Relaxed structures from a DFT study of these cases:
- a 2-atom Al cluster on hydroxylated α-Al2O3(0001), with 15.3 bridging OH per nm²
- a single Al adatom on hydroxylated α-Al2O3(0001), with 15.3 bridging OH per nm²
- a 3-atom Al cluster on hydroxylated α-Al2O3(0001), with 15.3 bridging OH per nm²
- a 4-atom Al cluster on hydroxylated α-Al2O3(0001), with 15.3 bridging OH per nm²
- a 5-atom Al cluster on hydroxylated α-Al2O3(0001), with 15.3 bridging OH per nm²
- a 6-atom Al cluster on hydroxylated α-Al2O3(0001), with 15.3 bridging OH per nm²

They can include metastable forms and reference structures, such as a clean host or a free molecule. Learned potentials proposed many of the starting structures, and made any amorphous part.

A slab (Al53H21O84), relaxed in r2SCAN+rVV10 with the first 35 atoms held:
158
Lattice="12.5758 0 0 -6.2879 10.891 0 0 0 26" pbc="T T F"
Al 0.001 0 2
Al 8.085 1.556 2
Al 3.594 3.112 2
Al -0.897 4.668 2
Al 7.187 6.224 2
Al 2.696 7.78 2
Al -1.796 9.336 2
O 11.002 0.59 2.137
O 1.299 1.069 2.137
O 3.871 1.453 2.137
O 6.511 2.146 2.137
O 9.383 2.625 2.137
O -0.621 3.009 2.137
O 2.019 3.702 2.137
O 4.892 4.181 2.137
O 7.464 4.565 2.137
O -2.472 5.258 2.137
O 0.401 5.737 2.137
O 2.972 6.121 2.137
O 5.612 6.814 2.137
O -4.091 7.293 2.137
O -1.519 7.677 2.137
O 1.121 8.369 2.137
O 3.994 8.848 2.137
O 6.565 9.233 2.137
O -3.37 9.925 2.137
O -0.498 10.404 2.137
O 2.074 10.788 2.137
Al 5.39 1.038 3.002
Al 0.899 2.594 3.002
Al 8.984 4.149 3.002
Al 4.492 5.705 3.002
Al 0.001 7.261 3.002
Al -4.49 8.817 3.002
Al 3.594 10.373 3.002
Al 2.692 0.519 3.283
Al 10.785 2.073 3.283
Al 6.288 3.631 3.271
Al 1.795 5.19 3.282
Al -2.692 6.742 3.282
Al 5.389 8.303 3.284
Al 0.9 9.85 3.282
O 4.275 0.061 4.283
O 6.788 0.551 4.271
O 9.605 0.935 4.278
O -0.214 1.627 4.286
O 2.296 2.115 4.276
O 5.106 2.487 4.274
O 7.873 3.173 4.279
O 10.385 3.671 4.284
O 0.616 4.049 4.282
O 3.374 4.737 4.269
O 5.892 5.227 4.273
O 8.7 5.6 4.276
O -1.115 6.29 4.285
O 1.397 6.785 4.28
O 4.206 7.159 4.281
O 6.969 7.848 4.279
O -3.094 8.335 4.285
O -0.288 8.708 4.281
O 2.482 9.402 4.283
O 4.998 9.898 4.283
O -4.773 10.269 4.284
Al 8.095 1.538 5.134
Al 3.581 3.111 5.133
Al 7.188 6.234 5.136
Al 0.006 0.008 5.174
Al -0.888 4.673 5.164
Al 2.687 7.786 5.167
Al -1.798 9.325 5.157
Al 5.376 1.004 5.597
Al 0.894 2.602 5.63
Al 9.009 4.142 5.596
Al 4.468 5.732 5.594
Al 0.001 7.266 5.622
Al -4.491 8.828 5.62
Al 3.612 10.369 5.627
O 6.708 2.018 6.419
O 4.689 4.08 6.418
O 7.464 4.779 6.434
O 8.367 0.12 6.46
O 11.195 0.483 6.481
O 1.121 0.972 6.476
O 3.876 1.682 6.461
O 9.191 2.524 6.485
O -0.62 3.25 6.479
O 2.206 3.609 6.468
O -2.294 5.15 6.465
O 0.207 5.646 6.486
O 2.968 6.346 6.462
O 5.798 6.683 6.47
O 8.284 7.177 6.467
O -1.531 7.89 6.491
O 1.305 8.261 6.475
O 3.829 8.737 6.471
O 6.576 9.453 6.476
O -3.179 9.819 6.479
O -0.674 10.274 6.459
Al 6.277 3.613 7.147
Al 2.695 0.537 7.436
Al 10.803 2.084 7.428
Al 1.799 5.213 7.433
Al -2.734 6.724 7.389
Al 5.42 8.313 7.421
Al 0.916 9.843 7.413
Al 8.101 1.544 7.708
Al 3.567 3.123 7.701
Al -0.917 4.707 7.743
Al 7.136 6.199 7.715
Al 2.741 7.787 7.747
Al -1.801 9.348 7.719
Al 0.005 0.026 7.765
O 6.921 0.477 8.542
H 5.318 1.695 8.538
O 5.21 2.674 8.523
O 4.126 -0.001 8.557
O 9.608 1.129 8.586
O -0.42 1.56 8.623
O 2.484 2.029 8.6
O 7.633 3.138 8.604
O -2.07 3.587 8.6
H 8.418 3.731 8.647
O 0.615 4.277 8.618
O 3.269 4.671 8.555
O 6.006 4.994 8.606
H 5.084 5.348 8.638
O 8.657 5.733 8.553
O -1.405 6.221 8.64
O 4.288 7.317 8.556
O 6.766 7.699 8.639
O -3.015 8.258 8.619
O -0.284 8.843 8.637
O 2.273 9.31 8.606
O 5.169 9.781 8.616
O -4.749 10.574 8.645
H 0.33 2.169 8.714
O 1.671 6.659 8.662
H -0.803 6.971 8.712
H 7.621 8.144 8.69
H 2.999 9.945 8.707
H 0.882 7.149 8.902
H -4.37 9.754 8.965
H 4.14 0.102 9.536
H 6.937 0.38 9.512
H 9.733 1.269 9.527
H 2.647 1.824 9.53
H -1.801 3.353 9.492
H 0.745 4.6 9.514
H 3.122 4.68 9.519
H 8.791 5.842 9.498
H 4.376 7.413 9.507
H -2.715 7.993 9.495
H -0.191 9.235 9.518
H 5.458 9.55 9.502
Al 6.26 3.547 9.91
Al 5.34 1.339 11.529
Al 4.455 3.92 11.884
Al 6.932 3.287 12.31

A slab (Al53H21O84), relaxed in PBEsol with the first 35 atoms held:
158
Lattice="12.5758 0 0 -6.2879 10.891 0 0 0 26" pbc="T T F"
Al 0.001 0 2
Al 8.085 1.556 2
Al 3.594 3.112 2
Al -0.897 4.668 2
Al 7.187 6.224 2
Al 2.696 7.78 2
Al -1.796 9.336 2
O 11.002 0.59 2.137
O 1.299 1.069 2.137
O 3.871 1.453 2.137
O 6.511 2.146 2.137
O 9.383 2.625 2.137
O -0.621 3.009 2.137
O 2.019 3.702 2.137
O 4.892 4.181 2.137
O 7.464 4.565 2.137
O -2.472 5.258 2.137
O 0.401 5.737 2.137
O 2.972 6.121 2.137
O 5.612 6.814 2.137
O -4.091 7.293 2.137
O -1.519 7.677 2.137
O 1.121 8.369 2.137
O 3.994 8.848 2.137
O 6.565 9.233 2.137
O -3.37 9.925 2.137
O -0.498 10.404 2.137
O 2.074 10.788 2.137
Al 5.39 1.038 3.002
Al 0.899 2.594 3.002
Al 8.984 4.149 3.002
Al 4.492 5.705 3.002
Al 0.001 7.261 3.002
Al -4.49 8.817 3.002
Al 3.594 10.373 3.002
Al 2.698 0.519 3.293
Al 10.779 2.079 3.29
Al 6.288 3.632 3.292
Al 1.798 5.186 3.295
Al -2.694 6.743 3.295
Al 5.391 8.295 3.293
Al 0.896 9.853 3.292
O 4.275 0.064 4.29
O 6.791 0.553 4.287
O 9.599 0.931 4.288
O -0.218 1.624 4.287
O 2.297 2.111 4.287
O 5.109 2.485 4.286
O 7.868 3.183 4.284
O 10.383 3.67 4.29
O 0.618 4.044 4.288
O 3.378 4.731 4.29
O 5.889 5.225 4.287
O 8.699 5.603 4.288
O -1.113 6.291 4.291
O 1.397 6.781 4.29
O 4.209 7.156 4.288
O 6.966 7.85 4.294
O -3.095 8.336 4.289
O -0.279 8.71 4.291
O 2.477 9.403 4.29
O 4.987 9.897 4.293
O -4.774 10.268 4.289
Al 0.004 0.004 5.147
Al 8.082 1.561 5.15
Al 3.6 3.105 5.17
Al -0.895 4.672 5.172
Al 7.184 6.223 5.173
Al 2.695 7.777 5.158
Al -1.796 9.33 5.172
Al 5.385 1.032 5.627
Al 0.909 2.595 5.616
Al 8.977 4.165 5.623
Al 4.491 5.693 5.626
Al -0.004 7.257 5.632
Al -4.496 8.815 5.631
Al 3.592 10.372 5.614
O 8.375 0.104 6.498
O 11.175 0.52 6.495
O 1.111 0.959 6.483
O 3.867 1.668 6.482
O 6.701 2.033 6.47
O 9.189 2.517 6.469
O -0.608 3.236 6.478
O 2.21 3.578 6.484
O 4.713 4.064 6.485
O 7.461 4.792 6.484
O -2.283 5.151 6.484
O 0.22 5.624 6.492
O 2.96 6.323 6.476
O 5.788 6.698 6.486
O 8.294 7.188 6.487
O -1.518 7.901 6.488
O 1.306 8.255 6.502
O 3.793 8.736 6.486
O 6.534 9.46 6.478
O -3.189 9.81 6.49
O -0.678 10.292 6.482
Al 2.707 0.504 7.438
Al 10.775 2.148 7.366
Al 6.3 3.631 7.421
Al 1.797 5.146 7.432
Al -2.696 6.746 7.429
Al 5.372 8.279 7.421
Al 0.891 9.851 7.426
Al 0.003 0.006 7.705
Al 8.049 1.562 7.721
Al 2.654 7.71 7.731
Al 3.588 3.115 7.759
Al -0.918 4.707 7.775
Al 7.159 6.262 7.766
Al -1.807 9.351 7.764
H 3.255 9.644 8.542
H 10.079 0.277 8.563
O 6.962 0.424 8.619
O 2.422 1.993 8.62
H 0.419 2.198 8.609
O 5.137 2.627 8.589
O 7.697 3.083 8.649
O 10.508 3.559 8.589
O 0.62 4.162 8.593
O 6.035 5.105 8.637
O 8.702 5.766 8.601
O 1.516 6.629 8.639
O 4.209 7.318 8.6
O 6.73 7.805 8.636
O -2.95 8.228 8.637
O -0.251 8.879 8.622
O 4.998 9.88 8.561
O -4.788 10.404 8.598
H 4.831 0.625 8.678
O 9.636 1.167 8.66
O -0.348 1.556 8.686
H 8.457 3.716 8.652
O 3.177 4.638 8.655
H 3.938 5.264 8.694
O -1.323 6.224 8.668
H -0.561 6.851 8.705
H 7.471 8.455 8.691
O 2.347 9.267 8.7
O -2.211 10.88 8.653
H 7.304 0.258 9.545
H 2.702 1.727 9.513
H 5.313 2.834 9.518
H 10.689 3.256 9.517
H 0.784 4.36 9.527
H 6.407 4.833 9.492
H 8.89 5.992 9.523
H 1.87 6.396 9.515
H 4.329 7.581 9.533
H -2.583 7.952 9.493
H -0.123 9.196 9.536
H -4.722 10.636 9.545
H 5.061 9.846 9.562
Al 9.48 1.141 10.693
Al -0.542 1.343 10.774
Al 2.514 9.532 10.896
Al 4.652 10.374 12.31

A slab (Al53H21O84), relaxed in rev-vdW-DF2 with the first 35 atoms held:
158
Lattice="12.5758 0 0 -6.2879 10.891 0 0 0 26" pbc="T T F"
Al 0.001 0 2
Al 8.085 1.556 2
Al 3.594 3.112 2
Al -0.897 4.668 2
Al 7.187 6.224 2
Al 2.696 7.78 2
Al -1.796 9.336 2
O 11.002 0.59 2.137
O 1.299 1.069 2.137
O 3.871 1.453 2.137
O 6.511 2.146 2.137
O 9.383 2.625 2.137
O -0.621 3.009 2.137
O 2.019 3.702 2.137
O 4.892 4.181 2.137
O 7.464 4.565 2.137
O -2.472 5.258 2.137
O 0.401 5.737 2.137
O 2.972 6.121 2.137
O 5.612 6.814 2.137
O -4.091 7.293 2.137
O -1.519 7.677 2.137
O 1.121 8.369 2.137
O 3.994 8.848 2.137
O 6.565 9.233 2.137
O -3.37 9.925 2.137
O -0.498 10.404 2.137
O 2.074 10.788 2.137
Al 5.39 1.038 3.002
Al 0.899 2.594 3.002
Al 8.984 4.149 3.002
Al 4.492 5.705 3.002
Al 0.001 7.261 3.002
Al -4.49 8.817 3.002
Al 3.594 10.373 3.002
Al 2.699 0.519 3.3
Al 10.779 2.078 3.298
Al 6.288 3.632 3.3
Al 1.798 5.186 3.302
Al -2.694 6.744 3.303
Al 5.391 8.296 3.301
Al 0.897 9.853 3.3
O 4.275 0.063 4.299
O 6.793 0.553 4.297
O 9.599 0.933 4.299
O -0.219 1.623 4.298
O 2.298 2.111 4.297
O 5.109 2.486 4.296
O 7.868 3.181 4.295
O 10.384 3.669 4.3
O 0.617 4.045 4.298
O 3.377 4.73 4.3
O 5.89 5.225 4.297
O 8.699 5.604 4.298
O -1.114 6.29 4.3
O 1.399 6.78 4.299
O 4.208 7.157 4.298
O 6.965 7.848 4.303
O -3.093 8.336 4.298
O -0.28 8.711 4.3
O 2.476 9.402 4.3
O 4.988 9.897 4.303
O -4.774 10.269 4.298
Al 0.004 0.004 5.163
Al 8.082 1.561 5.166
Al 3.6 3.105 5.185
Al -0.895 4.671 5.184
Al 7.184 6.223 5.187
Al 2.695 7.777 5.174
Al -1.796 9.33 5.185
Al 5.387 1.032 5.644
Al 0.909 2.595 5.632
Al 8.978 4.164 5.64
Al 4.49 5.694 5.643
Al -0.005 7.257 5.647
Al -4.495 8.815 5.646
Al 3.592 10.371 5.631
O 8.376 0.103 6.522
O 11.172 0.517 6.519
O 1.113 0.961 6.503
O 3.869 1.667 6.504
O 6.701 2.034 6.49
O 9.193 2.516 6.493
O -0.61 3.234 6.497
O 2.21 3.58 6.503
O 4.715 4.066 6.505
O 7.461 4.79 6.505
O -2.285 5.153 6.503
O 0.22 5.625 6.51
O 2.961 6.323 6.5
O 5.788 6.7 6.506
O 8.294 7.189 6.509
O -1.521 7.898 6.508
O 1.303 8.254 6.518
O 3.795 8.737 6.505
O 6.538 9.459 6.498
O -3.189 9.813 6.507
O -0.677 10.292 6.503
Al 10.778 2.144 7.398
Al 6.3 3.63 7.447
Al 5.373 8.283 7.444
Al 2.709 0.506 7.461
Al 1.798 5.149 7.456
Al -2.698 6.745 7.455
Al 0.892 9.847 7.454
Al 0.006 0.007 7.734
Al 8.052 1.562 7.749
Al 3.589 3.116 7.785
Al -0.916 4.71 7.796
Al 7.158 6.26 7.793
Al 2.652 7.718 7.76
Al -1.81 9.35 7.787
H 10.068 0.281 8.607
O 6.954 0.43 8.646
O 2.425 1.996 8.65
H 0.407 2.197 8.638
O 5.136 2.63 8.621
O 10.508 3.564 8.617
O 0.619 4.167 8.623
O 8.7 5.766 8.633
O 4.209 7.321 8.625
H 3.211 9.665 8.609
O 5.016 9.875 8.596
O -4.782 10.408 8.624
H 4.832 0.617 8.723
O 9.63 1.164 8.711
O -0.353 1.556 8.713
O 7.697 3.083 8.676
H 8.452 3.716 8.693
O 3.178 4.638 8.687
O 6.031 5.109 8.666
H 3.936 5.262 8.736
O -1.322 6.222 8.697
O 1.515 6.632 8.667
H -0.566 6.85 8.747
O 6.732 7.801 8.672
O -2.959 8.232 8.664
H 7.476 8.442 8.732
O -0.259 8.876 8.651
O 2.321 9.261 8.726
O -2.21 10.877 8.684
H 6.374 4.853 9.537
H -2.625 7.979 9.539
H 7.259 0.27 9.577
H 2.689 1.75 9.552
H 5.31 2.823 9.553
H -1.889 3.296 9.55
H 0.78 4.359 9.559
H 8.885 5.973 9.56
H 1.843 6.409 9.555
H 4.347 7.552 9.562
H -0.138 9.169 9.571
H 5.108 9.811 9.586
H -4.689 10.614 9.572
Al 9.475 1.157 10.77
Al -0.531 1.368 10.863
Al 2.518 9.545 11.069
Al 4.782 10.311 12.402

A slab (Al53H21O84), relaxed in PBEsol with the first 35 atoms held:
158
Lattice="12.5758 0 0 -6.2879 10.891 0 0 0 26" pbc="T T F"
Al 0.001 0 2
Al 8.085 1.556 2
Al 3.594 3.112 2
Al -0.897 4.668 2
Al 7.187 6.224 2
Al 2.696 7.78 2
Al -1.796 9.336 2
O 11.002 0.59 2.137
O 1.299 1.069 2.137
O 3.871 1.453 2.137
O 6.511 2.146 2.137
O 9.383 2.625 2.137
O -0.621 3.009 2.137
O 2.019 3.702 2.137
O 4.892 4.181 2.137
O 7.464 4.565 2.137
O -2.472 5.258 2.137
O 0.401 5.737 2.137
O 2.972 6.121 2.137
O 5.612 6.814 2.137
O -4.091 7.293 2.137
O -1.519 7.677 2.137
O 1.121 8.369 2.137
O 3.994 8.848 2.137
O 6.565 9.233 2.137
O -3.37 9.925 2.137
O -0.498 10.404 2.137
O 2.074 10.788 2.137
Al 5.39 1.038 3.002
Al 0.899 2.594 3.002
Al 8.984 4.149 3.002
Al 4.492 5.705 3.002
Al 0.001 7.261 3.002
Al -4.49 8.817 3.002
Al 3.594 10.373 3.002
Al 2.691 0.519 3.293
Al 10.785 2.074 3.295
Al 6.288 3.63 3.285
Al 1.795 5.19 3.294
Al -2.692 6.741 3.293
Al 5.389 8.303 3.295
Al 0.9 9.85 3.293
O 4.273 0.062 4.291
O 6.786 0.549 4.28
O 9.608 0.935 4.287
O -0.215 1.629 4.295
O 2.295 2.113 4.284
O 5.108 2.485 4.285
O 7.871 3.175 4.29
O 10.383 3.669 4.293
O 0.617 4.049 4.292
O 3.374 4.738 4.279
O 5.89 5.224 4.285
O 8.701 5.599 4.288
O -1.118 6.292 4.296
O 1.395 6.783 4.289
O 4.208 7.158 4.288
O 6.968 7.85 4.289
O -3.096 8.332 4.295
O -0.288 8.706 4.288
O 2.481 9.405 4.291
O 4.999 9.897 4.291
O -4.77 10.268 4.292
Al 8.095 1.537 5.149
Al 3.581 3.11 5.146
Al 0.007 0.009 5.186
Al -0.889 4.671 5.179
Al 7.185 6.233 5.152
Al 2.687 7.785 5.178
Al -1.798 9.326 5.164
Al 5.377 1.005 5.61
Al 0.894 2.603 5.642
Al 9.004 4.139 5.61
Al 4.467 5.728 5.607
Al -0.001 7.265 5.633
Al -4.492 8.826 5.63
Al 3.614 10.368 5.638
O 6.709 2.017 6.441
O 4.688 4.075 6.44
O 8.369 0.121 6.473
O 11.199 0.481 6.499
O 1.123 0.97 6.489
O 3.872 1.679 6.48
O 9.193 2.523 6.507
O -0.619 3.252 6.498
O 2.204 3.612 6.486
O 7.46 4.776 6.46
O -2.297 5.147 6.488
O 0.203 5.647 6.506
O 2.967 6.348 6.476
O 5.795 6.682 6.489
O 8.278 7.175 6.487
O -1.538 7.887 6.51
O 1.304 8.262 6.489
O 3.833 8.736 6.484
O 6.579 9.452 6.495
O -3.18 9.82 6.499
O -0.672 10.266 6.469
Al 6.273 3.607 7.192
Al 10.808 2.08 7.447
Al -2.745 6.719 7.404
Al 5.423 8.313 7.443
Al 0.921 9.842 7.428
Al 2.696 0.537 7.457
Al 1.797 5.222 7.458
Al 8.103 1.545 7.738
Al 3.561 3.128 7.728
Al 7.115 6.186 7.75
Al -1.798 9.345 7.734
Al 0.015 0.024 7.79
Al -0.919 4.714 7.776
Al 2.746 7.79 7.771
H 5.308 1.645 8.542
O 4.142 0.003 8.584
O 6.907 0.47 8.555
O 9.617 1.105 8.611
O 2.456 2.031 8.621
O 5.2 2.643 8.554
O 7.636 3.14 8.65
O 10.508 3.578 8.642
O 3.275 4.686 8.585
O 5.978 4.974 8.642
O 8.649 5.707 8.584
O 4.294 7.308 8.58
O -3.051 8.271 8.646
O 2.278 9.32 8.629
O 5.172 9.779 8.65
O -0.406 1.568 8.652
H 0.356 2.19 8.711
H 8.413 3.771 8.679
O 0.619 4.275 8.652
H 5.025 5.302 8.654
O -1.426 6.234 8.677
O 1.651 6.673 8.684
O 6.77 7.694 8.68
H 7.654 8.118 8.718
O -0.289 8.817 8.674
H 3.007 9.976 8.715
O -4.734 10.559 8.682
H -0.823 7.004 8.752
H 0.851 7.206 8.853
H -4.325 9.696 8.877
H 6.888 0.322 9.537
H -1.718 3.305 9.508
H 0.782 4.615 9.55
H 8.803 5.874 9.526
H 4.379 7.435 9.537
H -2.722 8.005 9.524
H 5.517 9.521 9.52
H 4.261 0.071 9.577
H 9.734 1.282 9.556
H 2.611 1.796 9.551
H 3.107 4.696 9.575
H -0.209 9.245 9.559
Al 6.231 3.496 9.973
Al 5.577 1.163 11.489
Al 4.16 4.122 11.748
Al 6.478 3.318 12.451

A slab (Al53H21O84), relaxed in rev-vdW-DF2 with the first 35 atoms held:
158
Lattice="12.5758 0 0 -6.2879 10.891 0 0 0 26" pbc="T T F"
Al 0.001 0 2
Al 8.085 1.556 2
Al 3.594 3.112 2
Al -0.897 4.668 2
Al 7.187 6.224 2
Al 2.696 7.78 2
Al -1.796 9.336 2
O 11.002 0.59 2.137
O 1.299 1.069 2.137
O 3.871 1.453 2.137
O 6.511 2.146 2.137
O 9.383 2.625 2.137
O -0.621 3.009 2.137
O 2.019 3.702 2.137
O 4.892 4.181 2.137
O 7.464 4.565 2.137
O -2.472 5.258 2.137
O 0.401 5.737 2.137
O 2.972 6.121 2.137
O 5.612 6.814 2.137
O -4.091 7.293 2.137
O -1.519 7.677 2.137
O 1.121 8.369 2.137
O 3.994 8.848 2.137
O 6.565 9.233 2.137
O -3.37 9.925 2.137
O -0.498 10.404 2.137
O 2.074 10.788 2.137
Al 5.39 1.038 3.002
Al 0.899 2.594 3.002
Al 8.984 4.149 3.002
Al 4.492 5.705 3.002
Al 0.001 7.261 3.002
Al -4.49 8.817 3.002
Al 3.594 10.373 3.002
Al 2.692 0.519 3.302
Al 10.785 2.074 3.303
Al 6.288 3.63 3.293
Al 1.795 5.19 3.302
Al -2.692 6.741 3.301
Al 5.389 8.303 3.303
Al 0.9 9.85 3.301
O 4.273 0.061 4.301
O 6.788 0.549 4.29
O 9.608 0.935 4.296
O -0.216 1.627 4.305
O 2.297 2.113 4.294
O 5.107 2.487 4.295
O 7.871 3.173 4.299
O 10.385 3.669 4.303
O 0.617 4.05 4.302
O 3.373 4.737 4.289
O 5.893 5.224 4.294
O 8.7 5.6 4.296
O -1.118 6.291 4.305
O 1.397 6.783 4.299
O 4.208 7.159 4.299
O 6.967 7.849 4.299
O -3.094 8.332 4.305
O -0.287 8.708 4.299
O 2.481 9.402 4.301
O 5 9.896 4.302
O -4.771 10.269 4.303
Al 0.007 0.008 5.201
Al 8.096 1.537 5.162
Al 3.581 3.111 5.162
Al -0.889 4.671 5.193
Al 7.187 6.233 5.167
Al 2.688 7.785 5.193
Al -1.797 9.326 5.18
Al 5.377 1.007 5.626
Al 9.005 4.139 5.626
Al 4.469 5.728 5.624
Al 0.001 7.264 5.65
Al -4.491 8.826 5.647
Al 0.894 2.603 5.658
Al 3.614 10.367 5.654
O 8.37 0.119 6.492
O 11.197 0.482 6.52
O 1.124 0.971 6.511
O 3.873 1.677 6.502
O 6.707 2.018 6.464
O 9.196 2.522 6.524
O -0.621 3.248 6.518
O 2.204 3.61 6.507
O 4.691 4.075 6.461
O 7.462 4.775 6.479
O -2.297 5.149 6.506
O 0.206 5.645 6.526
O 2.968 6.346 6.498
O 5.796 6.684 6.51
O 8.284 7.177 6.507
O -1.535 7.888 6.53
O 1.304 8.263 6.51
O 3.834 8.736 6.506
O 6.579 9.45 6.518
O -3.181 9.82 6.52
O -0.671 10.271 6.493
Al 6.276 3.61 7.223
Al -2.739 6.721 7.432
Al 2.696 0.536 7.477
Al 10.805 2.08 7.473
Al 1.797 5.217 7.481
Al 5.423 8.312 7.47
Al 0.922 9.843 7.454
Al 0.012 0.025 7.818
Al 8.103 1.545 7.76
Al 3.566 3.127 7.756
Al -0.919 4.71 7.801
Al 7.124 6.188 7.775
Al 2.744 7.787 7.798
Al -1.795 9.347 7.763
O 4.146 0.011 8.615
O 6.915 0.471 8.595
O 9.614 1.108 8.643
H 5.302 1.655 8.59
O 5.2 2.649 8.595
O 3.269 4.68 8.614
O 8.657 5.72 8.616
O 4.293 7.306 8.613
O -0.409 1.567 8.683
O 2.461 2.031 8.653
O 7.641 3.136 8.675
O 10.499 3.582 8.667
H 8.426 3.749 8.717
O 0.616 4.269 8.68
O 5.99 4.982 8.67
H 5.052 5.331 8.693
O -1.414 6.229 8.703
O 1.661 6.666 8.717
O 6.769 7.693 8.71
O -3.034 8.272 8.683
O -0.285 8.828 8.701
O 2.282 9.318 8.661
O 5.166 9.782 8.679
O -4.736 10.566 8.715
H 0.345 2.192 8.759
H -0.805 6.988 8.787
H 7.643 8.126 8.773
H 3.014 9.965 8.758
H -4.346 9.708 8.946
H 0.869 7.177 8.951
H 4.187 0.044 9.607
H 6.973 0.306 9.567
H 9.728 1.278 9.591
H 2.598 1.798 9.585
H -1.768 3.334 9.555
H 0.766 4.588 9.588
H 3.095 4.715 9.595
H 8.799 5.881 9.562
H 4.372 7.428 9.571
H -2.713 8.013 9.566
H -0.208 9.234 9.595
H 5.475 9.545 9.568
Al 6.249 3.502 10.034
Al 5.614 1.135 11.6
Al 4.207 4.236 11.845
Al 6.531 3.342 12.504

A slab (Al54H21O84, net moment 1 μB), relaxed in r2SCAN+rVV10 with the first 35 atoms held:
159
Lattice="12.5758 0 0 -6.2879 10.891 0 0 0 26" pbc="T T F"
Al 0.001 0 2
Al 8.085 1.556 2
Al 3.594 3.112 2
Al -0.897 4.668 2
Al 7.187 6.224 2
Al 2.696 7.78 2
Al -1.796 9.336 2
O 11.002 0.59 2.137
O 1.299 1.069 2.137
O 3.871 1.453 2.137
O 6.511 2.146 2.137
O 9.383 2.625 2.137
O -0.621 3.009 2.137
O 2.019 3.702 2.137
O 4.892 4.181 2.137
O 7.464 4.565 2.137
O -2.472 5.258 2.137
O 0.401 5.737 2.137
O 2.972 6.121 2.137
O 5.612 6.814 2.137
O -4.091 7.293 2.137
O -1.519 7.677 2.137
O 1.121 8.369 2.137
O 3.994 8.848 2.137
O 6.565 9.233 2.137
O -3.37 9.925 2.137
O -0.498 10.404 2.137
O 2.074 10.788 2.137
Al 5.39 1.038 3.002
Al 0.899 2.594 3.002
Al 8.984 4.149 3.002
Al 4.492 5.705 3.002
Al 0.001 7.261 3.002
Al -4.49 8.817 3.002
Al 3.594 10.373 3.002
Al 2.695 0.515 3.279
Al 10.777 2.072 3.278
Al 6.293 3.63 3.279
Al 1.797 5.187 3.27
Al -2.696 6.745 3.278
Al 5.394 8.299 3.28
Al 0.897 9.858 3.279
O 4.276 0.069 4.281
O 6.79 0.562 4.278
O 9.597 0.932 4.28
O -0.217 1.617 4.28
O 2.296 2.115 4.273
O 5.108 2.493 4.279
O 7.87 3.175 4.282
O 10.381 3.667 4.273
O 0.611 4.044 4.276
O 3.38 4.731 4.281
O 5.893 5.227 4.283
O 8.7 5.598 4.278
O -1.115 6.29 4.267
O 1.403 6.783 4.277
O 4.209 7.155 4.275
O 6.973 7.841 4.281
O -3.092 8.342 4.275
O -0.287 8.714 4.28
O 2.478 9.403 4.279
O 4.992 9.895 4.279
O -4.777 10.265 4.274
Al 3.6 3.1 5.14
Al -0.913 4.667 5.13
Al 2.7 7.792 5.142
Al 8.086 1.554 5.165
Al 7.2 6.225 5.164
Al -1.805 9.341 5.167
Al 6.292 10.88 5.159
Al 5.392 1.033 5.622
Al 0.883 2.564 5.598
Al 8.977 4.145 5.62
Al 4.521 5.708 5.597
Al -0.022 7.29 5.595
Al -4.487 8.816 5.62
Al 3.594 10.38 5.621
O 2.209 3.593 6.438
O 0.195 5.635 6.426
O 2.987 6.346 6.447
O 8.363 0.121 6.474
O 11.187 0.478 6.479
O 1.115 0.951 6.455
O 3.867 1.686 6.466
O 6.691 2.04 6.475
O 9.199 2.517 6.475
O -0.618 3.228 6.469
O 4.693 4.09 6.492
O 7.462 4.79 6.47
O -2.283 5.147 6.458
O 5.8 6.703 6.471
O 8.306 7.184 6.474
O -1.53 7.895 6.458
O 1.312 8.243 6.471
O 3.813 8.736 6.465
O 6.567 9.45 6.469
O -3.186 9.813 6.473
O -0.68 10.293 6.466
Al 1.787 5.199 7.155
Al 2.696 0.516 7.42
Al 10.765 2.056 7.433
Al 6.301 3.638 7.421
Al -2.686 6.744 7.414
Al 5.4 8.291 7.41
Al 0.901 9.863 7.419
Al 12.568 0.004 7.73
Al 8.056 1.576 7.744
Al 3.6 3.122 7.716
Al -0.927 4.646 7.692
Al 7.178 6.245 7.741
Al 2.693 7.812 7.718
Al -1.803 9.347 7.747
O -0.245 8.874 8.544
O 6.919 0.451 8.604
O 9.582 1.112 8.612
O -0.387 1.555 8.557
O 2.416 2.066 8.554
O 5.108 2.69 8.585
O 7.659 3.105 8.63
H 0.875 3.28 8.579
O -2.023 3.55 8.602
O 0.714 4.253 8.562
O 6.025 5.129 8.607
O 8.716 5.771 8.586
O -1.233 6.188 8.56
O 1.525 6.592 8.59
H 0.618 6.979 8.613
O 4.195 7.295 8.574
O 6.763 7.763 8.628
O -2.922 8.209 8.617
O 2.272 9.304 8.621
O 5.139 9.765 8.61
O -4.763 10.453 8.592
O -2.227 10.879 8.615
H 4.813 0.597 8.688
H 8.405 3.725 8.68
O 3.137 4.716 8.653
H 3.914 5.321 8.684
H 7.51 8.383 8.681
H 3.023 9.916 8.707
H 7.198 0.18 9.482
H 9.682 1.401 9.523
H -0.4 1.645 9.527
H 2.454 1.934 9.512
H 5.268 2.828 9.52
H 6.335 4.883 9.482
H 8.843 5.943 9.524
H -1.427 6.171 9.516
H 4.31 7.516 9.501
H -2.649 8.046 9.528
H -0.116 8.89 9.505
H 5.478 9.5 9.469
H -4.602 10.702 9.506
H -1.857 3.436 9.554
Al 1.733 5.19 9.922
Al 0.612 2.988 11.563
Al 0.053 7.025 11.614
Al -1.264 4.784 11.872
Al 1.621 5.183 12.403
